Relaxed structures from a DFT study of Cl on O's site in amorphous In-Ga-Zn oxide (In:Ga:Zn = 5:1:3)

They can include metastable forms and reference structures, such as a clean host or a free molecule. Learned potentials proposed many of the starting structures, and made any amorphous part.

A periodic cell (ClGa8In40O95Zn24, charge +1), relaxed in r2SCAN:
168
Lattice="12.8931 0 0 0 12.8931 0 0 0 12.8931" pbc="T T T"
Zn 11.654 6.402 0
O 7.659 3.095 0.13
O 4.164 10.04 0.174
O 7.294 10.754 0.221
Zn 9.287 1.913 0.359
O 5.86 7.923 0.354
O 12.059 8.397 0.492
In 1.54 4.846 0.778
O 4.253 2.621 0.902
In 6.241 1.646 0.953
O 3.403 5.833 1.005
O 9.047 8.498 0.959
O 12.51 2.879 1.152
In 3.871 7.885 1.209
O 8.258 0.666 1.451
Zn 0.621 7.77 1.472
O 9.664 5.638 1.574
Zn 1.019 11.765 1.608
O 6.224 5.468 1.661
O 12.71 5.811 1.731
Zn 7.149 8.89 1.667
In 10.855 9.802 1.713
Zn 4.518 11.225 1.692
In 7.987 4.279 1.888
O 5.487 12.854 1.9
Zn 2.878 1.865 2.06
O 9.684 2.903 2.084
In 7.526 11.702 2.141
In 4.487 4.341 2.231
O 1.325 0.711 2.286
Ga 9.406 7.255 2.32
O 2.342 3.739 2.398
In 11.226 4.326 2.401
Ga 12.623 1.637 2.536
O 2.094 8.077 2.545
O 6.014 10.219 2.576
O 12.616 10.687 2.583
O 2.732 11.171 2.557
O 11.289 0.435 2.792
O 6.353 2.927 2.804
O 9.318 10.689 2.857
O 4.71 7.88 3.144
O 7.881 7.809 3.219
O 10.776 8.072 3.242
In 9.283 1.161 3.358
In 6.258 6.542 3.619
In 1.521 9.807 3.733
O 3.767 1.466 3.784
O 12.447 3.003 3.803
Zn 1.254 4.057 3.908
O 7.785 5.08 3.903
O 7.41 0.007 3.98
Zn 5.554 0.509 3.969
O 4.511 5.323 4.187
In 2.757 12.544 4.184
O 10.781 5.309 4.265
In 2.967 7.019 4.264
In 11.658 11.885 4.345
Zn 9.376 9.302 4.361
In 5.209 9.646 4.434
In 12.223 6.813 4.464
O 1.212 5.826 4.604
In 7.035 3.25 4.82
O 0.389 8.535 4.807
O 9.033 2.578 4.933
O 1.006 11.56 4.91
O 4.623 11.679 4.916
O 3.191 9.14 4.979
Zn 8.949 6.02 5.07
O 9.807 12.845 5.06
O 7.312 9.967 5.176
O 10.806 10.249 5.356
Zn 10.367 3.854 5.541
O 1.709 3.246 5.646
O 5.967 7.618 5.668
In 8.053 11.836 5.68
O 5.745 1.828 5.786
In 3.636 2.349 5.756
Zn 0.039 2.359 5.771
O 12.231 0.569 5.896
O 8.944 7.804 5.901
O 2.859 0.439 6.196
O 6.684 4.596 6.377
O 3.122 6.699 6.408
Ga 7.34 8.615 6.433
In 12.25 9.245 6.449
In 5.035 5.853 6.505
Zn 1.99 5.038 6.591
O 11.849 7.069 6.577
In 10.259 1.057 6.788
O 9.467 5.104 6.776
O 11.462 2.977 6.922
Zn 2.91 8.624 6.851
In 0.964 12.534 6.888
O 3.852 4.005 6.996
In 4.306 11.892 7.079
O 6.502 12.126 7.154
O 9.176 11.891 7.536
In 9.953 7.061 7.629
O 12.541 11.034 7.625
O 8.572 2.051 7.709
O 1.166 8.694 7.726
O 4.274 9.815 7.665
In 6.51 1.318 7.768
In 7.939 4.303 7.992
O 7.437 9.271 8.139
O 0.837 5.162 8.211
O 1.082 1.324 8.268
Zn 11.884 4.256 8.257
O 10.978 8.791 8.4
O 2.319 11.759 8.359
O 4.625 0.611 8.53
In 12.877 7.101 8.504
O 5.213 5.736 8.625
In 10.656 10.861 8.559
Ga 4.625 3.977 8.678
O 10.947 0.731 8.935
O 8.288 6.432 8.878
In 7.531 11.299 8.913
O 6.253 3.157 8.966
Zn 2.793 0.885 9.068
O 11.159 5.844 9.067
In 1.06 10.247 9.161
Ga 12.571 1.468 9.344
Zn 7.177 7.911 9.531
Ga 4.42 9.761 9.466
O 7.315 0.42 9.655
O 3.279 3.272 9.714
In 9.095 1.518 9.775
O 12.603 3.229 9.968
O 8.718 3.666 9.968
In 1.568 4.45 10.107
O 5.637 11.036 10.208
O 9.373 11.348 10.241
O 2.626 6.286 10.279
Zn 4.545 6.403 10.291
O 0.339 8.227 10.324
O 5.244 8.26 10.252
O 12.167 10.788 10.302
Zn 5.385 0.245 10.426
In 9.536 5.638 10.435
O 2.786 9.886 10.396
O 3.256 0.729 11.018
In 6.892 3.657 11.13
O 7.848 8.916 11.09
O 12.863 0.704 11.151
Ga 1.522 7.237 11.343
In 11.071 12.297 11.345
In 11.566 9.04 11.396
O 5.123 4.778 11.476
O 10.443 7.254 11.526
O 5.762 1.782 11.64
Zn 1.722 12.821 11.6
O 10.14 1.253 11.658
In 3.837 2.738 11.719
O 7.798 5.825 11.726
In 5.975 9.61 11.915
Zn 8.77 10.479 11.938
In 12.591 2.631 12.033
O 0.515 5.817 11.979
O 1.749 3.381 12.064
Cl 10.664 4.227 12.229
Ga 2.55 10.01 12.212
Zn 8.58 7.534 12.277
O 10.636 10.668 12.621
O 1.347 11.314 12.64
Zn 6.056 6.043 12.708
O 2.114 8.271 12.736

A periodic cell (ClGa8In40O95Zn24, charge +1), relaxed in HSE06:
168
Lattice="12.8931 0 0 0 12.8931 0 0 0 12.8931" pbc="T T T"
O 7.637 3.101 0.144
O 4.173 10.046 0.171
O 7.294 10.735 0.24
Zn 9.266 1.909 0.363
O 5.853 7.93 0.358
O 12.067 8.405 0.503
In 1.562 4.865 0.776
O 4.253 2.632 0.895
In 6.229 1.66 0.967
O 3.402 5.852 1.021
O 9.07 8.496 0.954
O 12.465 2.883 1.136
In 3.874 7.894 1.211
O 8.242 0.676 1.477
Zn 0.624 7.747 1.481
O 9.659 5.628 1.585
Zn 1.024 11.763 1.626
O 6.229 5.46 1.661
O 12.717 5.797 1.714
Zn 7.162 8.909 1.662
In 10.86 9.809 1.719
Zn 4.519 11.228 1.698
In 7.986 4.272 1.905
O 5.487 12.867 1.902
Zn 2.878 1.869 2.076
O 9.677 2.908 2.085
In 7.524 11.711 2.148
O 1.299 0.733 2.202
In 4.488 4.354 2.217
Ga 9.411 7.256 2.308
O 2.351 3.75 2.388
In 11.219 4.326 2.397
Ga 12.609 1.639 2.507
O 2.097 8.093 2.547
O 6.016 10.233 2.591
O 12.607 10.694 2.596
O 2.733 11.177 2.585
O 11.278 0.449 2.825
O 6.33 2.936 2.813
O 9.309 10.678 2.838
O 4.713 7.891 3.139
O 7.879 7.8 3.197
O 10.775 8.062 3.242
In 9.273 1.169 3.37
In 6.253 6.551 3.599
In 1.511 9.805 3.742
O 3.737 1.434 3.804
O 12.459 3.002 3.779
Zn 1.261 4.062 3.904
O 7.762 5.09 3.904
Zn 5.561 0.511 3.975
O 7.416 12.885 3.988
O 4.512 5.345 4.163
In 2.784 12.506 4.225
O 10.792 5.302 4.263
In 2.974 7.027 4.254
Zn 9.392 9.305 4.352
In 5.214 9.64 4.432
In 11.657 11.904 4.36
In 12.223 6.806 4.479
O 1.216 5.841 4.581
In 7.008 3.263 4.819
O 0.367 8.541 4.803
O 8.988 2.6 4.898
O 1.016 11.564 4.915
O 4.634 11.66 4.941
O 3.192 9.137 4.973
Zn 8.949 6.024 5.055
O 9.803 12.873 5.087
O 7.317 9.976 5.183
O 10.819 10.263 5.342
Zn 10.33 3.842 5.544
O 1.705 3.239 5.641
Zn 0.014 2.36 5.733
O 5.975 7.619 5.662
In 8.065 11.838 5.685
O 5.729 1.832 5.788
In 3.617 2.326 5.77
O 12.239 0.556 5.913
O 8.945 7.803 5.901
O 2.868 0.418 6.224
O 6.665 4.585 6.384
O 3.134 6.695 6.386
Ga 7.347 8.618 6.425
In 12.239 9.242 6.445
In 5.037 5.855 6.49
Zn 2.001 5.034 6.588
O 11.847 7.063 6.572
In 10.279 1.037 6.825
O 9.438 5.102 6.768
Zn 2.907 8.62 6.848
O 11.453 2.977 6.908
In 0.96 12.518 6.899
O 3.85 3.992 6.984
In 4.329 11.879 7.088
O 6.521 12.137 7.151
O 9.195 11.867 7.538
In 9.951 7.041 7.613
O 12.533 11.017 7.631
O 8.575 2.042 7.704
O 1.155 8.684 7.727
O 4.265 9.821 7.68
In 6.511 1.317 7.761
In 7.926 4.305 7.99
O 7.433 9.281 8.128
Zn 11.913 4.25 8.249
O 0.846 5.184 8.216
O 1.075 1.272 8.303
O 10.976 8.775 8.361
O 2.305 11.728 8.356
O 4.635 0.581 8.54
In 12.856 7.107 8.502
O 5.206 5.732 8.6
In 10.653 10.823 8.565
Ga 4.635 3.973 8.659
O 8.299 6.436 8.876
In 7.542 11.302 8.901
O 10.939 0.765 8.952
O 6.253 3.148 8.951
O 11.151 5.835 9.048
Zn 2.787 0.784 9.082
In 1.053 10.23 9.158
Ga 12.571 1.47 9.369
Zn 7.191 7.931 9.526
Ga 4.422 9.762 9.478
O 7.324 0.414 9.637
O 3.306 3.315 9.736
In 9.077 1.536 9.769
O 12.644 3.236 9.966
O 8.691 3.675 9.963
In 1.597 4.466 10.097
O 5.649 11.025 10.216
O 9.371 11.312 10.23
O 2.63 6.295 10.282
Zn 4.552 6.398 10.272
O 0.332 8.224 10.322
O 5.247 8.263 10.255
O 12.163 10.785 10.306
Zn 5.417 0.245 10.421
In 9.54 5.643 10.424
O 2.782 9.886 10.395
O 3.212 0.742 11.035
In 6.889 3.66 11.141
O 7.845 8.914 11.101
O 12.819 0.731 11.187
Ga 1.53 7.249 11.338
In 11.036 12.297 11.326
In 11.593 9.053 11.429
O 5.159 4.804 11.473
O 10.472 7.261 11.506
O 10.049 1.204 11.643
O 5.758 1.785 11.64
Zn 1.678 12.844 11.644
In 3.837 2.72 11.713
O 7.834 5.832 11.727
In 5.98 9.603 11.918
In 12.633 2.677 12.032
O 0.536 5.83 11.986
Zn 8.771 10.47 11.95
O 1.764 3.41 12.068
Cl 10.664 4.215 12.199
Ga 2.562 10.012 12.21
Zn 8.617 7.542 12.264
O 10.644 10.674 12.62
Zn 6.1 6.055 12.714
O 2.13 8.274 12.73
O 1.367 11.308 12.657
Zn 11.671 6.398 12.873

A periodic cell (Ga8In40O96Zn24), relaxed in r2SCAN:
168
Lattice="12.8931 0 0 0 12.8931 0 0 0 12.8931" pbc="T T T"
O 7.61 3.108 0.143
O 4.157 10.079 0.152
O 7.273 10.767 0.217
Zn 9.225 1.96 0.373
O 5.821 7.932 0.353
O 12.035 8.391 0.506
In 1.499 4.753 0.707
O 4.238 2.622 0.908
O 9.012 8.496 0.935
In 6.204 1.651 0.962
O 3.337 5.83 1.002
O 12.406 2.909 1.059
In 3.82 7.878 1.19
O 8.233 0.667 1.443
O 9.612 5.632 1.543
Zn 0.572 7.668 1.454
Zn 1.002 11.768 1.594
O 6.182 5.475 1.662
O 12.711 5.77 1.658
Zn 7.131 8.887 1.652
In 10.85 9.784 1.718
Zn 4.5 11.221 1.694
In 7.951 4.295 1.891
O 5.473 12.85 1.913
Zn 2.849 1.852 2.047
O 9.641 2.916 2.081
In 7.51 11.699 2.142
O 1.273 0.731 2.207
In 4.436 4.358 2.213
In 11.191 4.349 2.316
Ga 9.386 7.252 2.288
Ga 12.574 1.663 2.436
O 2.311 3.72 2.385
O 2.037 8.072 2.533
O 5.998 10.213 2.582
O 12.594 10.709 2.587
O 2.707 11.17 2.556
O 11.255 0.454 2.783
O 6.338 2.927 2.818
O 9.302 10.688 2.845
O 4.672 7.882 3.126
O 7.868 7.81 3.213
O 10.741 8.068 3.24
In 9.257 1.166 3.357
In 6.23 6.553 3.603
O 12.429 3.009 3.734
In 1.468 9.797 3.719
O 3.737 1.44 3.773
Zn 1.213 4.085 3.875
O 7.757 5.097 3.913
Zn 5.544 0.512 3.974
O 7.4 12.89 3.986
O 4.485 5.328 4.178
O 10.753 5.319 4.221
In 2.932 7.02 4.247
In 2.75 12.516 4.198
In 11.642 11.9 4.335
Zn 9.344 9.302 4.353
In 5.188 9.633 4.438
In 12.179 6.821 4.495
O 1.172 5.841 4.593
In 7.016 3.265 4.832
O 0.332 8.554 4.829
O 9.012 2.583 4.928
O 0.99 11.561 4.91
O 4.61 11.664 4.929
O 3.155 9.139 4.964
Zn 8.916 6.037 5.091
O 9.792 12.859 5.079
O 7.31 9.962 5.184
O 10.776 10.262 5.333
Zn 10.338 3.884 5.502
O 1.688 3.255 5.613
In 3.607 2.348 5.735
Zn 0.008 2.366 5.677
O 5.947 7.63 5.653
In 8.05 11.833 5.695
O 5.721 1.829 5.778
O 12.224 0.577 5.881
O 8.932 7.793 5.951
O 2.84 0.443 6.197
O 6.681 4.604 6.396
O 3.103 6.695 6.391
Ga 7.327 8.611 6.445
In 5.02 5.853 6.489
In 12.178 9.25 6.479
Zn 1.985 5.022 6.597
O 11.817 7.06 6.604
In 10.258 1.108 6.773
O 9.451 5.101 6.784
Zn 2.874 8.623 6.836
O 11.454 3.001 6.853
In 0.943 12.541 6.892
O 3.844 4.002 6.974
In 4.278 11.881 7.093
O 6.477 12.124 7.152
O 12.517 11.05 7.641
O 9.135 11.847 7.567
O 8.548 2.037 7.703
In 9.934 7.037 7.713
O 1.137 8.694 7.715
O 4.266 9.789 7.651
In 6.483 1.32 7.766
In 7.933 4.33 8.038
Zn 11.881 4.257 8.215
O 0.848 5.139 8.213
O 7.394 9.233 8.165
O 1.066 1.29 8.313
O 2.316 11.735 8.327
O 10.933 8.832 8.382
O 4.604 0.605 8.538
In 0 7.075 8.507
O 5.209 5.734 8.607
In 10.65 10.902 8.62
Ga 4.603 3.979 8.668
O 10.932 0.75 8.915
In 7.493 11.278 8.915
O 6.238 3.163 8.962
O 8.338 6.349 8.995
Zn 2.778 0.868 9.097
O 11.177 5.831 9.077
In 1.048 10.242 9.161
Ga 12.561 1.471 9.389
Ga 4.421 9.725 9.453
Zn 7.217 7.85 9.563
O 7.274 0.405 9.655
O 3.258 3.277 9.693
In 9.067 1.46 9.759
O 12.512 3.251 9.917
O 8.713 3.583 10.01
In 1.522 4.444 10.165
O 2.627 6.307 10.217
O 5.619 11.025 10.193
Zn 4.539 6.392 10.282
O 0.345 8.247 10.306
O 5.257 8.243 10.256
O 12.162 10.798 10.33
O 9.379 11.477 10.302
Zn 5.35 0.245 10.437
O 2.787 9.87 10.377
In 9.677 5.44 10.609
O 3.236 0.715 11.041
In 6.872 3.664 11.133
O 7.851 8.956 11.077
O 12.766 0.797 11.206
Ga 1.56 7.268 11.312
In 11.589 9.033 11.432
In 11.097 12.325 11.415
O 5.113 4.794 11.475
O 10.441 7.288 11.475
O 5.734 1.787 11.641
Zn 1.62 0.111 11.678
O 10.171 1.376 11.688
In 3.8 2.746 11.712
O 7.802 5.805 11.75
In 11.967 2.83 11.944
O 0.566 5.823 11.903
In 5.966 9.611 11.909
O 1.752 3.354 12.03
Zn 8.77 10.505 11.953
O 10.807 4.508 12.12
Zn 8.612 7.532 12.215
Ga 2.543 10.068 12.19
O 1.349 11.38 12.619
Zn 6.075 6.061 12.702
Zn 11.621 6.207 12.746
O 2.113 8.315 12.712
O 10.629 10.696 12.651
